Relaxed crystal structures

Y5TeSe4 (C2/m), relaxed in r2SCAN+rVV10:
{"group": "C2/m", "cell": {"a": 13.646, "b": 4.109, "c": 10.114, "beta": 119.61}, "sites": [["Y", "2a", 0, 0, 0], ["Y", "4i", 0.2093, 0, 0.8148], ["Y", "4i", 0.3877, 0, 0.6077], ["Te", "2c", 0, 0, 0.5], ["Se", "4i", 0.2041, 0, 0.2942], ["Se", "4i", 0.4055, 0, 0.1066]]}

LiCa4Ag3 (Pmm2), relaxed in r2SCAN+rVV10:
{"group": "Pmm2", "cell": {"a": 4.175, "b": 4.551, "c": 11.453}, "sites": [["Li", "1a", 0, 0, 0], ["Ca", "1a", 0, 0, 0.3053], ["Ca", "1b", 0, 0.5, 0.5806], ["Ca", "1c", 0.5, 0, 0.7872], ["Ca", "1d", 0.5, 0.5, 0.0865], ["Ag", "1b", 0, 0.5, 0.8691], ["Ag", "1c", 0.5, 0, 0.5136], ["Ag", "1d", 0.5, 0.5, 0.3668]]}

Ag (Fm-3m), no spin, relaxed in r2SCAN+rVV10:
{"group": "Fm-3m", "cell": {"a": 4.077}, "sites": [["Ag", "4a", 0, 0, 0]]}

LiCa4Ag3 (Pmm2), relaxed in PBEsol:
{"group": "Pmm2", "cell": {"a": 4.094, "b": 4.569, "c": 11.368}, "sites": [["Li", "1a", 0, 0, 0], ["Ca", "1a", 0, 0, 0.3049], ["Ca", "1b", 0, 0.5, 0.5796], ["Ca", "1c", 0.5, 0, 0.7865], ["Ca", "1d", 0.5, 0.5, 0.0852], ["Ag", "1b", 0, 0.5, 0.8696], ["Ag", "1c", 0.5, 0, 0.5126], ["Ag", "1d", 0.5, 0.5, 0.3658]]}

Cu3Sn4 (C2/m), relaxed in r2SCAN+rVV10:
{"group": "C2/m", "cell": {"a": 12.424, "b": 4.204, "c": 5.451, "beta": 107.7}, "sites": [["Cu", "2a", 0, 0, 0], ["Cu", "4i", 0.2134, 0, 0.3459], ["Sn", "4i", 0.1739, 0, 0.8178], ["Sn", "4i", 0.4347, 0, 0.6865]]}

Sc5Se4S (R-3m), relaxed in r2SCAN+rVV10:
{"group": "R-3m", "cell": {"a": 3.803, "c": 46.952}, "sites": [["S", "3a", 0, 0, 0], ["Sc", "3b", 0, 0, 0.5], ["Sc", "6c", 0, 0, 0.0996], ["Sc", "6c", 0, 0, 0.3045], ["Se", "6c", 0, 0, 0.2005], ["Se", "6c", 0, 0, 0.3982]]}

LaZn4Ga3 (P4/mmm), relaxed in r2SCAN+rVV10:
{"group": "P4/mmm", "cell": {"a": 4.289, "c": 7.94}, "sites": [["La", "1a", 0, 0, 0], ["Zn", "4i", 0, 0.5, 0.3259], ["Ga", "1b", 0, 0, 0.5], ["Ga", "2h", 0.5, 0.5, 0.1539]]}
